Relaxed point defects in Nd4PdO7 (P-1)

Each is one defect in a periodic cell, named by the atoms that it adds and removes. Nearby atoms may have rearranged, and its site needn't be the most stable one. Unless it was free, the lattice is the bulk crystal's, which may come from another functional.

One O vacancy (Nd24O41Pd6, charge +2), loosely relaxed in r2SCAN:
71
Lattice="6.1837 -7.2951 -0.0205 5.2962 4.7327 -7.0923 9.4531 2.4701 7.1409" pbc="T T T"
O 10 -1.336 -6.519
Nd 10.881 0.667 -5.536
O 12.365 -2.435 -5.257
Nd 7.098 2.474 -5.186
O 8.614 0.66 -4.965
Nd 9.976 -2.869 -4.404
O 4.822 2.367 -4.252
O 11.774 2.433 -4.254
O 14.744 -1.71 -3.716
O 7.701 -1.861 -3.563
Pd 12.741 -1.275 -3.571
O 10.78 -0.757 -3.478
O 7.447 2.319 -2.831
Nd 8.492 0.261 -2.661
Nd 15.514 0.218 -2.526
O 9.914 -3.227 -2.089
O 10.672 4.02 -2.101
Nd 12.119 2.127 -1.929
Nd 5.151 2.182 -1.9
O 5.984 -0.177 -1.837
O 13.038 -0.225 -1.816
Nd 8.396 4.025 -1.551
Nd 7.65 -3.291 -1.501
O 3.14 1.066 -1.334
O 10.163 1.03 -1.238
O 17.15 1.009 -1.177
Nd 3.992 -1.489 -1.066
Nd 10.994 -1.442 -1.009
Nd 11.785 5.785 -0.967
O 5.405 -3.317 -0.651
O 12.369 -3.31 -0.661
O 13.128 3.882 -0.674
O 15.465 -1.25 -0.591
O 8.374 -1.18 -0.529
Pd 13.949 -0.063 0.038
Pd 6.862 0.058 -0.005
Pd 14.735 7.18 0.044
O 12.41 1.097 0.631
O 5.305 1.309 0.63
O 8.654 3.248 0.659
O 15.6 3.165 0.708
O 8.064 -3.986 0.817
Nd 9.03 -6.138 0.857
Nd 10.01 1.367 1.032
Nd 16.986 1.311 1.093
O 3.776 -1.109 1.226
O 10.788 -1.313 1.295
O 17.788 -1.165 1.267
Nd 12.752 -4.127 1.463
Nd 13.352 3.122 1.565
O 7.831 0.293 1.797
Nd 8.65 -1.985 1.909
O 14.895 0.093 1.864
Nd 15.826 -2.232 1.961
O 11.053 3.163 2.127
Nd 12.429 -0.426 2.711
Nd 5.378 -0.262 2.698
O 13.523 -2.443 2.845
O 10.092 0.621 3.489
Pd 15.182 1.166 3.592
Pd 8.158 1.266 3.57
O 13.205 1.683 3.624
O 6.166 1.866 3.609
O 9.209 -2.516 4.144
O 16.128 -2.491 4.296
Nd 10.961 2.726 4.407
O 12.367 -0.808 5.008
Nd 13.852 -2.646 5.234
O 8.5 2.289 5.308
Nd 10.082 -0.804 5.597
O 10.963 1.238 6.554

One Nd vacancy (Nd23O42Pd6, charge -3), loosely relaxed in r2SCAN:
71
Lattice="6.1837 -7.2951 -0.0205 5.2962 4.7327 -7.0923 9.4531 2.4701 7.1409" pbc="T T T"
Pd 11.504 -2.531 -7.073
O 9.991 -1.262 -6.545
Nd 10.752 0.931 -5.613
O 12.262 -2.535 -5.178
Nd 7.104 2.521 -5.172
O 8.453 0.565 -4.936
Nd 9.986 -2.845 -4.404
O 4.818 2.343 -4.215
O 11.785 2.511 -4.198
O 7.7 -1.904 -3.59
Pd 12.744 -1.306 -3.632
O 14.685 -1.943 -3.549
O 10.76 -0.711 -3.517
O 7.427 2.284 -2.809
O 14.36 2.3 -2.753
Nd 8.481 0.222 -2.675
Nd 15.448 0.248 -2.731
O 9.928 -3.263 -2.12
O 10.661 4.056 -2.087
O 13.043 -0.208 -1.861
Nd 12.111 2.2 -1.918
O 6.056 -0.241 -1.833
Nd 5.11 2.137 -1.81
O 3.211 0.969 -1.45
Nd 8.376 3.989 -1.509
Nd 7.653 -3.346 -1.441
O 10.118 1.105 -1.259
O 17.096 1.021 -1.238
Nd 10.993 -1.429 -1.064
Nd 3.937 -1.314 -0.978
Nd 11.74 5.838 -1.01
O 5.34 -3.268 -0.817
O 12.33 -3.299 -0.634
O 8.558 -1.272 -0.65
O 13.1 3.976 -0.625
O 15.463 -1.295 -0.538
Pd 7.041 -0.07 -0.005
Pd 13.957 -0.054 -0.006
O 5.558 1.111 0.571
O 12.459 1.19 0.561
O 15.572 3.182 0.716
O 8.653 3.258 0.707
O 7.684 -3.773 0.756
Nd 10.009 1.363 1.023
Nd 16.954 1.281 1.065
O 10.772 -0.995 1.186
O 4.059 -1.687 1.284
O 17.782 -1.15 1.258
Nd 12.549 -4.152 1.537
Nd 13.339 3.167 1.59
O 14.89 0.082 1.841
O 7.993 0.188 1.799
Nd 15.782 -2.261 1.929
Nd 8.796 -2.194 1.926
O 11.063 3.177 2.158
O 10.477 -3.737 2.287
Nd 5.265 -0.24 2.63
Nd 12.418 -0.397 2.701
O 13.53 -2.404 2.845
O 10.177 0.636 3.537
Pd 15.193 1.13 3.585
Pd 8.218 1.209 3.567
O 13.226 1.66 3.552
O 6.255 1.774 3.625
O 16.094 -2.508 4.286
Nd 10.953 2.756 4.463
O 12.332 -0.752 5.009
Nd 13.826 -2.607 5.214
O 8.519 2.293 5.31
Nd 10.066 -0.77 5.62
O 10.966 1.212 6.633

One Nd vacancy (Nd23O42Pd6, charge -2, atomic moments summing to 0.9 μB), loosely relaxed in r2SCAN:
71
Lattice="6.1837 -7.2951 -0.0205 5.2962 4.7327 -7.0923 9.4531 2.4701 7.1409" pbc="T T T"
Pd 11.51 -2.524 -7.064
O 10.004 -1.268 -6.554
Nd 10.76 0.938 -5.618
O 12.267 -2.518 -5.185
Nd 7.11 2.509 -5.173
O 8.465 0.562 -4.943
Nd 9.972 -2.845 -4.402
O 4.821 2.36 -4.224
O 11.783 2.508 -4.195
O 7.686 -1.901 -3.586
Pd 12.745 -1.311 -3.643
O 14.671 -1.935 -3.548
O 10.774 -0.72 -3.517
O 7.433 2.286 -2.81
Nd 8.485 0.228 -2.683
Nd 15.456 0.251 -2.723
O 14.359 2.294 -2.74
O 9.917 -3.257 -2.116
O 10.657 4.053 -2.086
O 13.045 -0.224 -1.873
Nd 12.108 2.194 -1.912
O 6.058 -0.237 -1.836
Nd 5.126 2.153 -1.834
O 3.229 0.949 -1.458
Nd 8.378 3.989 -1.494
Nd 7.64 -3.356 -1.448
O 10.115 1.092 -1.258
O 17.107 1.018 -1.237
Nd 10.996 -1.431 -1.056
Nd 3.935 -1.34 -0.986
Nd 11.732 5.839 -1.008
O 5.338 -3.27 -0.815
O 12.328 -3.303 -0.634
O 8.532 -1.254 -0.635
O 13.096 3.981 -0.629
O 15.461 -1.294 -0.535
Pd 7.028 -0.081 -0.001
Pd 13.952 -0.058 -0.008
O 5.577 1.107 0.553
O 12.463 1.189 0.563
O 15.576 3.185 0.714
O 8.65 3.252 0.712
O 7.689 -3.773 0.751
Nd 10.014 1.362 1.026
Nd 16.946 1.28 1.058
O 10.763 -1.001 1.185
O 4.062 -1.675 1.286
O 17.782 -1.144 1.263
Nd 12.551 -4.136 1.55
Nd 13.34 3.178 1.577
O 14.885 0.089 1.838
O 7.986 0.186 1.801
Nd 15.783 -2.258 1.922
Nd 8.797 -2.204 1.945
O 11.064 3.177 2.16
O 10.477 -3.743 2.292
Nd 12.41 -0.392 2.694
Nd 5.269 -0.245 2.654
O 13.527 -2.398 2.841
O 10.174 0.636 3.534
Pd 15.191 1.135 3.586
Pd 8.217 1.207 3.569
O 13.239 1.671 3.562
O 6.258 1.773 3.626
O 16.094 -2.512 4.287
Nd 10.942 2.748 4.453
O 12.328 -0.749 5.004
Nd 13.822 -2.606 5.21
O 8.535 2.289 5.318
Nd 10.059 -0.769 5.619
O 10.96 1.225 6.643

One Pd vacancy (Nd24O42Pd5, charge -2), loosely relaxed in r2SCAN:
71
Lattice="6.1837 -7.2951 -0.0205 5.2962 4.7327 -7.0923 9.4531 2.4701 7.1409" pbc="T T T"
O 9.944 -1.373 -6.592
Nd 10.888 0.562 -5.499
O 12.286 -2.396 -5.402
Nd 7.087 2.547 -5.174
O 8.547 0.684 -5.033
Nd 10.04 -2.807 -4.417
O 11.809 2.324 -4.238
O 4.846 2.381 -4.214
O 14.906 -1.914 -3.63
O 7.674 -1.833 -3.584
Pd 5.729 -1.265 -3.519
O 10.529 -0.711 -3.465
O 7.443 2.347 -2.837
Nd 15.394 0.183 -2.678
Nd 8.501 0.258 -2.697
O 9.903 -3.271 -2.122
O 10.707 3.989 -2.044
Nd 12.165 2.124 -1.903
Nd 5.142 2.164 -1.852
O 5.996 -0.185 -1.793
O 13.149 -0.227 -1.693
Nd 8.366 4.108 -1.577
Nd 7.625 -3.298 -1.515
Nd 11.057 -1.383 -1.161
O 10.183 1.027 -1.227
O 17.077 1.036 -1.24
O 3.131 1.081 -1.174
Nd 3.98 -1.428 -1.004
Nd 11.761 5.833 -0.997
O 5.351 -3.308 -0.658
O 12.331 -3.312 -0.708
O 13.14 3.953 -0.656
O 8.472 -1.263 -0.597
O 15.49 -1.251 -0.504
Pd 6.978 -0.031 0.008
Pd 13.989 0.011 0.092
O 5.483 1.202 0.613
O 7.809 -4.044 0.704
O 12.456 1.211 0.657
O 8.604 3.246 0.674
O 15.564 3.188 0.722
Nd 9.975 1.365 1.021
Nd 16.943 1.309 1.062
Nd 9.083 -5.974 1.158
O 3.773 -1.087 1.243
O 10.824 -1.141 1.191
O 17.811 -1.191 1.285
Nd 12.514 -4.059 1.511
Nd 13.311 3.231 1.567
O 7.958 0.124 1.811
Nd 15.771 -2.26 1.912
Nd 8.813 -2.225 1.87
O 14.916 0.106 1.941
O 10.236 -4.085 2.119
O 11.031 3.182 2.157
Nd 5.454 -0.319 2.714
Nd 12.425 -0.344 2.698
O 13.491 -2.395 2.85
O 10.208 0.643 3.504
Pd 8.227 1.205 3.536
O 6.282 1.773 3.6
O 13.201 1.767 3.655
O 9.11 -2.442 4.231
O 16.1 -2.491 4.287
Nd 10.983 2.754 4.46
O 12.377 -0.774 5.001
Nd 13.821 -2.626 5.225
O 8.493 2.302 5.218
Nd 10.098 -0.822 5.591
O 10.953 1.198 6.502
Pd 9.42 2.397 7.067

One interstitial O atom (Nd24O43Pd6, charge -2), loosely relaxed in r2SCAN:
73
Lattice="6.1837 -7.2951 -0.0205 5.2962 4.7327 -7.0923 9.4531 2.4701 7.1409" pbc="T T T"
O 10.058 -1.223 -6.593
Nd 10.702 0.964 -5.579
O 12.485 -2.397 -5.286
Nd 7.132 2.512 -5.166
O 8.469 0.564 -4.941
Nd 10.059 -2.776 -4.587
O 4.854 2.405 -4.331
O 11.869 2.454 -4.2
O 14.694 -1.961 -3.595
O 7.639 -1.881 -3.555
Pd 5.724 -1.261 -3.514
Pd 12.733 -1.304 -3.538
O 10.772 -0.648 -3.48
O 7.412 2.238 -2.859
Nd 8.485 0.202 -2.661
O 14.428 2.274 -2.729
O 9.924 -3.187 -2.452
Nd 15.41 0.166 -2.488
O 10.811 4.127 -2.114
Nd 12.148 2.173 -1.896
Nd 5.106 2.273 -1.852
O 12.978 -0.215 -1.79
O 6.014 -0.146 -1.802
Nd 8.574 3.733 -1.48
Nd 7.853 -3.44 -1.415
O 3.077 1.169 -1.265
O 9.915 1.49 -1.268
O 17.162 0.978 -1.183
Nd 10.956 -1.652 -1.008
Nd 4.03 -1.405 -1.004
Nd 11.825 5.878 -1.005
O 12.553 -3.259 -0.845
O 5.441 -3.233 -0.786
O 8.512 -1.239 -0.564
O 13.146 3.968 -0.616
O 15.408 -1.381 -0.483
Pd 6.272 -7.234 -0.037
O 10.066 -3.68 0
Pd 6.999 -0.02 0.021
Pd 13.896 -0.108 0.052
O 5.489 1.204 0.607
O 12.393 1.161 0.579
O 15.592 3.182 0.696
O 8.559 3.199 0.82
O 7.608 -4.09 0.868
Nd 9.214 -5.692 1.021
Nd 9.955 1.373 1.039
Nd 16.919 1.281 1.086
O 17.762 -1.116 1.242
O 4.072 -1.529 1.302
O 10.958 -1.302 1.313
Nd 12.317 -3.876 1.442
Nd 13.361 3.164 1.569
O 7.988 0.099 1.837
Nd 8.885 -2.328 1.891
Nd 15.75 -2.262 1.938
O 14.854 0.128 1.885
O 11.054 3.183 2.118
O 10.251 -4.163 2.466
Nd 5.506 -0.241 2.696
Nd 12.451 -0.339 2.758
O 13.506 -2.371 2.87
O 10.244 0.625 3.505
Pd 8.268 1.213 3.549
O 6.355 1.837 3.588
O 13.201 1.794 3.661
O 16.141 -2.499 4.303
Nd 10.994 2.755 4.42
O 12.391 -0.757 5.062
Nd 13.883 -2.605 5.228
O 8.589 2.299 5.29
Nd 10.084 -0.75 5.604
O 11.034 1.253 6.597

One interstitial O atom (Nd24O43Pd6, charge -1, atomic moments summing to 0.9 μB), loosely relaxed in r2SCAN:
73
Lattice="6.1837 -7.2951 -0.0205 5.2962 4.7327 -7.0923 9.4531 2.4701 7.1409" pbc="T T T"
O 10.03 -1.261 -6.534
Nd 10.693 0.94 -5.574
O 12.445 -2.415 -5.261
Nd 7.122 2.503 -5.162
O 8.467 0.56 -4.927
Nd 10.017 -2.792 -4.492
O 4.832 2.406 -4.285
O 11.859 2.448 -4.212
O 14.699 -1.933 -3.644
O 7.681 -1.909 -3.542
Pd 5.746 -1.287 -3.52
Pd 12.733 -1.305 -3.538
O 10.766 -0.678 -3.43
O 7.424 2.242 -2.847
Nd 8.5 0.206 -2.647
Nd 15.451 0.179 -2.586
O 9.951 -3.226 -2.267
O 10.817 4.131 -2.132
Nd 5.169 2.207 -1.863
Nd 12.159 2.185 -1.898
O 6.033 -0.185 -1.802
O 13.019 -0.195 -1.815
Nd 8.59 3.75 -1.482
Nd 7.744 -3.39 -1.436
O 3.111 1.133 -1.257
O 9.932 1.498 -1.267
O 17.148 0.995 -1.199
Nd 11.031 -1.571 -0.99
Nd 4.01 -1.412 -1.01
Nd 11.815 5.876 -0.994
O 5.411 -3.253 -0.771
O 12.557 -3.259 -0.82
O 13.147 3.964 -0.624
O 15.437 -1.345 -0.54
O 8.525 -1.234 -0.548
Pd 6.235 -7.256 -0.007
O 10.072 -3.679 -0.017
Pd 13.933 -0.087 0.023
Pd 7.001 -0.019 0.021
O 5.485 1.203 0.592
O 12.408 1.155 0.568
O 15.59 3.187 0.706
O 7.612 -4.087 0.838
O 8.58 3.215 0.812
Nd 9.14 -5.778 1.006
Nd 9.971 1.381 1.045
Nd 16.925 1.281 1.075
O 4.05 -1.526 1.301
O 10.926 -1.271 1.306
O 17.774 -1.128 1.261
Nd 12.414 -3.918 1.458
Nd 13.358 3.171 1.57
O 7.969 0.135 1.84
Nd 8.825 -2.265 1.902
Nd 15.77 -2.254 1.943
O 14.872 0.114 1.874
O 11.059 3.178 2.137
O 10.215 -4.13 2.279
Nd 12.455 -0.338 2.742
Nd 5.492 -0.244 2.681
O 13.51 -2.375 2.87
O 10.215 0.643 3.517
Pd 8.247 1.241 3.555
O 13.231 1.778 3.649
O 6.313 1.866 3.583
O 9.153 -2.458 4.318
O 16.136 -2.494 4.301
Nd 10.992 2.757 4.438
O 12.385 -0.753 5.043
Nd 13.862 -2.615 5.222
O 8.572 2.312 5.301
Nd 10.087 -0.756 5.604
O 11.018 1.256 6.61

One interstitial Nd atom (Nd25O42Pd6, charge +3), loosely relaxed in r2SCAN:
73
Lattice="6.1837 -7.2951 -0.0205 5.2962 4.7327 -7.0923 9.4531 2.4701 7.1409" pbc="T T T"
O 9.905 -1.32 -6.631
Nd 10.917 0.653 -5.568
O 12.35 -2.384 -5.396
Nd 7.14 2.642 -5.104
O 8.672 0.808 -4.902
Nd 9.966 -2.917 -4.454
O 4.843 2.408 -4.2
O 14.545 -2.067 -3.673
O 7.684 -1.854 -3.632
Pd 12.602 -1.383 -3.635
O 10.647 -0.767 -3.525
O 7.325 2.225 -2.795
Nd 15.368 -0.073 -2.729
Nd 8.417 0.255 -2.69
O 14.452 2.025 -2.269
O 9.789 -3.361 -2.155
O 10.76 3.99 -2.221
O 12.877 -0.424 -1.936
Nd 5.138 2.146 -1.864
Nd 12.093 2.103 -1.892
O 6.003 -0.285 -1.827
Nd 7.48 -3.265 -1.57
Nd 8.617 3.61 -1.495
O 3.17 1.026 -1.264
O 9.916 1.343 -1.254
Nd 10.723 -1.554 -1.214
Nd 3.974 -1.43 -0.997
O 16.718 0.997 -1.024
Nd 11.678 5.778 -0.952
O 5.282 -3.372 -0.703
O 12.374 -3.136 -0.617
O 15.461 -1.616 -0.557
O 13.046 3.978 -0.604
O 8.454 -1.282 -0.526
Pd 14.733 1.312 -0.31
Pd 6.944 -0.037 -0.002
Nd 13.427 -1.046 0.222
O 12.741 1.241 0.347
O 7.849 -4.001 0.608
O 5.469 1.236 0.557
O 8.56 3.181 0.815
O 15.646 3.346 0.84
Nd 9.147 -5.937 0.974
O 10.936 -1.002 1.107
Nd 9.917 1.324 1.054
O 3.863 -1.092 1.221
Nd 17.12 1.466 1.215
O 17.822 -1.293 1.322
Nd 12.508 -4.134 1.592
O 14.948 0.324 1.634
Nd 13.305 3.274 1.612
Nd 8.804 -2.232 1.789
O 7.901 0.153 1.829
Nd 15.879 -2.341 1.972
O 10.195 -4.069 2.171
O 11.031 3.059 2.185
O 13.472 -2.179 2.629
Nd 5.512 -0.363 2.63
O 6.677 -2.39 2.803
Nd 12.243 -0.25 2.972
Pd 15.174 1.179 3.515
O 10.089 0.597 3.569
Pd 8.149 1.22 3.589
O 13.211 1.74 3.619
O 6.196 1.83 3.661
O 15.986 -2.532 4.309
Nd 10.938 2.769 4.51
O 12.268 -0.835 5.102
Nd 13.759 -2.651 5.229
O 8.409 2.298 5.286
Nd 9.973 -0.637 5.745
O 10.957 1.318 6.553
Pd 15.573 -4.813 7.059

One interstitial Nd atom (Nd25O42Pd6, charge +4, atomic moments summing to 0.9 μB), loosely relaxed in r2SCAN:
73
Lattice="6.1837 -7.2951 -0.0205 5.2962 4.7327 -7.0923 9.4531 2.4701 7.1409" pbc="T T T"
O 9.935 -1.322 -6.627
Nd 10.919 0.67 -5.567
O 12.355 -2.397 -5.357
Nd 7.14 2.611 -5.133
O 8.637 0.781 -4.929
Nd 10.002 -2.932 -4.438
O 4.871 2.38 -4.232
O 14.555 -2.042 -3.679
O 7.688 -1.863 -3.613
Pd 12.622 -1.359 -3.619
O 10.658 -0.761 -3.525
O 7.333 2.244 -2.818
Nd 15.393 -0.062 -2.749
Nd 8.411 0.265 -2.691
O 9.798 -3.379 -2.159
O 14.475 2.022 -2.209
O 10.755 4.002 -2.217
O 12.892 -0.399 -1.914
Nd 5.143 2.131 -1.869
Nd 12.088 2.105 -1.893
O 6.005 -0.281 -1.836
Nd 7.478 -3.273 -1.571
Nd 8.605 3.637 -1.516
O 3.163 1.01 -1.26
O 9.916 1.355 -1.26
Nd 10.715 -1.549 -1.225
Nd 3.978 -1.433 -0.999
O 16.74 1.005 -1.01
Nd 11.682 5.781 -0.955
O 5.279 -3.373 -0.705
O 12.367 -3.125 -0.616
O 15.438 -1.535 -0.596
O 13.036 3.975 -0.606
O 8.45 -1.279 -0.533
Pd 14.782 1.333 -0.263
Pd 6.936 -0.036 -0.009
Nd 13.403 -1.081 0.243
O 12.802 1.243 0.352
O 5.458 1.233 0.547
O 7.842 -4.004 0.61
O 8.564 3.23 0.794
O 15.583 3.173 0.767
Nd 9.146 -5.931 0.977
Nd 9.877 1.331 1.046
O 10.938 -0.964 1.089
O 3.859 -1.113 1.235
Nd 17.18 1.38 1.242
O 17.837 -1.307 1.332
Nd 12.514 -4.148 1.586
O 14.967 0.318 1.64
Nd 13.231 3.298 1.621
Nd 8.798 -2.224 1.764
O 7.884 0.17 1.825
Nd 15.871 -2.331 1.996
O 10.202 -4.048 2.16
O 11.001 3.049 2.2
O 13.46 -2.17 2.619
Nd 5.515 -0.366 2.628
O 6.693 -2.383 2.816
Nd 12.243 -0.234 2.976
Pd 15.179 1.189 3.51
O 10.078 0.598 3.56
Pd 8.143 1.228 3.591
O 13.218 1.751 3.61
O 6.198 1.841 3.668
O 15.976 -2.541 4.314
Nd 10.924 2.765 4.526
O 12.246 -0.825 5.104
Nd 13.747 -2.643 5.231
O 8.424 2.286 5.304
Nd 9.936 -0.596 5.687
O 10.956 1.277 6.602
Pd 15.589 -4.825 7.085

O in place of one Nd atom (Nd23O43Pd6, charge -1), loosely relaxed in r2SCAN:
72
Lattice="6.1837 -7.2951 -0.0205 5.2962 4.7327 -7.0923 9.4531 2.4701 7.1409" pbc="T T T"
O 9.891 -1.312 -6.626
Nd 10.817 0.706 -5.556
O 12.321 -2.398 -5.26
Nd 7.117 2.563 -5.161
O 8.531 0.664 -4.937
Nd 9.968 -2.881 -4.418
O 11.729 2.389 -4.257
O 4.843 2.377 -4.235
O 14.582 -2.035 -3.693
O 7.689 -1.872 -3.619
Pd 12.69 -1.3 -3.531
O 10.695 -0.758 -3.507
O 7.439 2.3 -2.787
Nd 8.503 0.249 -2.641
O 9.865 -3.324 -2.144
O 10.665 4.036 -2.062
Nd 12.163 2.136 -1.935
O 6.03 -0.239 -1.804
O 16.032 -0.09 -1.832
Nd 5.162 2.147 -1.845
O 12.817 -0.28 -1.749
Nd 8.329 4.057 -1.595
Nd 7.613 -3.3 -1.472
O 16.963 0.858 -1.218
O 3.172 1.045 -1.2
O 10.106 1.061 -1.229
Nd 11.831 5.803 -1.085
Nd 10.921 -1.504 -0.978
Nd 3.969 -1.44 -1.007
O 5.347 -3.315 -0.712
O 12.337 -3.345 -0.688
O 15.45 -0.96 -0.721
O 8.488 -1.301 -0.608
O 13.116 3.942 -0.608
Pd 13.893 0.058 -0.051
Pd 7.004 -0.075 0.023
O 5.524 1.153 0.607
O 12.403 1.193 0.628
O 7.726 -4.092 0.707
O 15.608 3.176 0.728
O 8.691 3.391 0.661
Nd 10.001 1.411 1.019
Nd 9.184 -5.876 1.079
O 3.85 -1.189 1.24
O 17.74 -1.136 1.213
Nd 16.954 1.326 1.169
O 10.796 -1.088 1.269
Nd 12.537 -4.101 1.585
Nd 13.359 3.17 1.57
O 10.305 -4.03 1.738
O 8.037 0.121 1.791
O 14.866 0.152 1.824
Nd 8.842 -2.286 1.992
Nd 15.807 -2.246 2
O 11.084 3.223 2.198
Nd 12.425 -0.364 2.72
Nd 5.42 -0.275 2.733
O 13.536 -2.389 2.878
O 10.349 0.651 3.532
Pd 8.359 1.158 3.526
Pd 15.178 1.169 3.6
O 6.48 1.714 3.556
O 13.224 1.732 3.66
O 8.977 -2.246 4.231
O 16.079 -2.501 4.314
Nd 11.011 2.738 4.474
O 12.373 -0.851 5.056
Nd 13.873 -2.642 5.193
O 8.565 2.275 5.271
Nd 10.072 -0.833 5.575
O 10.936 1.232 6.592
Pd 15.613 -4.815 7.106

O in place of one Nd atom (Nd23O43Pd6, charge -3), loosely relaxed in r2SCAN:
72
Lattice="6.1837 -7.2951 -0.0205 5.2962 4.7327 -7.0923 9.4531 2.4701 7.1409" pbc="T T T"
Pd 11.522 -2.545 -7.026
O 9.999 -1.286 -6.498
Nd 10.762 0.918 -5.552
Nd 7.112 2.518 -5.156
O 12.281 -2.543 -5.134
O 8.444 0.562 -4.899
Nd 9.997 -2.851 -4.383
O 4.849 2.337 -4.183
O 11.771 2.533 -4.144
O 7.724 -1.924 -3.569
Pd 12.752 -1.299 -3.605
O 14.694 -1.933 -3.528
O 10.765 -0.708 -3.498
O 7.44 2.295 -2.77
Nd 15.452 0.259 -2.71
O 14.36 2.31 -2.708
Nd 8.478 0.195 -2.644
O 9.981 -3.261 -2.106
O 10.67 4.064 -2.058
Nd 12.112 2.202 -1.883
O 6.053 -0.246 -1.815
O 13.049 -0.197 -1.836
Nd 5.244 2.21 -1.79
O 3.364 0.848 -1.65
Nd 8.404 4.016 -1.483
Nd 7.706 -3.453 -1.371
O 17.106 0.994 -1.205
O 10.129 1.079 -1.23
Nd 3.979 -1.454 -0.977
Nd 10.993 -1.41 -1.04
Nd 11.742 5.84 -0.972
O 8.638 -5.643 -0.819
O 5.34 -3.335 -0.781
O 12.365 -3.266 -0.602
O 8.553 -1.299 -0.624
O 13.096 3.969 -0.575
O 15.466 -1.282 -0.52
Pd 7.034 -0.082 0.004
Pd 13.959 -0.047 0.02
O 5.56 1.129 0.563
O 12.462 1.189 0.604
O 15.575 3.182 0.742
O 8.658 3.257 0.725
O 7.648 -3.715 0.856
Nd 10.006 1.367 1.048
Nd 16.957 1.274 1.095
O 10.764 -0.979 1.208
O 4.075 -1.704 1.302
O 17.78 -1.16 1.287
Nd 12.547 -4.149 1.565
Nd 13.348 3.157 1.645
O 7.981 0.202 1.813
Nd 15.778 -2.257 1.946
O 14.896 0.078 1.863
Nd 8.789 -2.168 1.974
O 11.063 3.166 2.2
O 10.49 -3.704 2.32
Nd 5.263 -0.233 2.644
Nd 12.413 -0.408 2.718
O 13.515 -2.406 2.855
O 10.16 0.633 3.564
Pd 15.215 1.108 3.615
Pd 8.201 1.203 3.588
O 13.248 1.628 3.601
O 6.248 1.778 3.644
O 16.039 -2.509 4.257
Nd 10.874 2.751 4.49
O 12.322 -0.792 5.032
Nd 13.823 -2.639 5.225
O 8.521 2.264 5.343
Nd 10.042 -0.757 5.662
O 11.011 1.215 6.654

O in place of one Nd atom (Nd23O43Pd6, charge -5), loosely relaxed in r2SCAN:
72
Lattice="6.1837 -7.2951 -0.0205 5.2962 4.7327 -7.0923 9.4531 2.4701 7.1409" pbc="T T T"
O 9.984 -1.194 -6.53
Nd 10.671 0.959 -5.567
O 12.14 -2.446 -5.323
Nd 7.155 2.615 -5.045
O 8.443 0.599 -4.864
Nd 9.912 -2.787 -4.438
O 4.827 2.441 -4.201
O 11.818 2.442 -4.209
O 8.081 4.693 -4.121
Pd 12.631 -1.431 -3.635
O 7.667 -1.85 -3.508
Pd 5.724 -1.211 -3.5
O 10.721 -0.674 -3.495
O 15.832 -1.303 -2.762
O 7.419 2.27 -2.716
Nd 8.495 0.263 -2.58
O 9.882 -3.252 -2.135
O 10.59 3.699 -1.953
Nd 12.236 2.105 -1.908
Nd 5.178 2.211 -1.849
O 12.934 -0.48 -1.748
O 5.99 -0.175 -1.742
Nd 8.356 4.367 -1.621
Nd 7.632 -3.333 -1.477
Nd 17.562 -1.251 -1.308
O 10.22 0.878 -1.197
O 3.101 1.225 -1.166
O 17.218 1.1 -1.12
Nd 10.945 -1.482 -0.958
Nd 3.977 -1.397 -0.995
O 5.377 -3.24 -0.782
O 12.331 -3.344 -0.675
O 13.114 4.062 -0.722
O 8.444 -1.292 -0.56
O 15.428 -1.33 -0.165
Pd 13.968 -0.016 0.01
Pd 6.967 -0.065 0.087
O 12.509 1.319 0.553
O 5.41 1.096 0.682
O 8.603 3.25 0.688
O 15.56 3.252 0.721
O 7.654 -4.024 0.774
Nd 10.04 1.442 0.984
Nd 9.123 -5.739 1.076
Nd 16.899 1.327 1.063
O 4.093 -1.676 1.253
O 17.79 -1.126 1.257
O 10.829 -1.002 1.278
Nd 13.29 3.39 1.448
O 10.288 -3.902 1.54
Nd 12.563 -4.114 1.572
O 8.124 0.162 1.761
Nd 15.77 -2.259 1.932
O 14.862 0.198 1.915
Nd 8.816 -2.198 2.001
O 11.068 3.238 2.168
Nd 12.48 -0.273 2.703
O 13.489 -2.369 2.856
Nd 5.263 -0.23 2.88
O 10.431 0.684 3.54
Pd 8.438 1.18 3.515
O 6.594 1.706 3.471
O 13.235 1.866 3.659
O 9.074 -2.242 4.228
O 16.136 -2.463 4.31
Nd 11.012 2.794 4.466
O 12.421 -0.706 5.016
Nd 13.815 -2.608 5.221
O 8.594 2.378 5.199
Nd 10.091 -0.777 5.578
O 10.995 1.322 6.588
Pd 15.581 -4.751 7.059
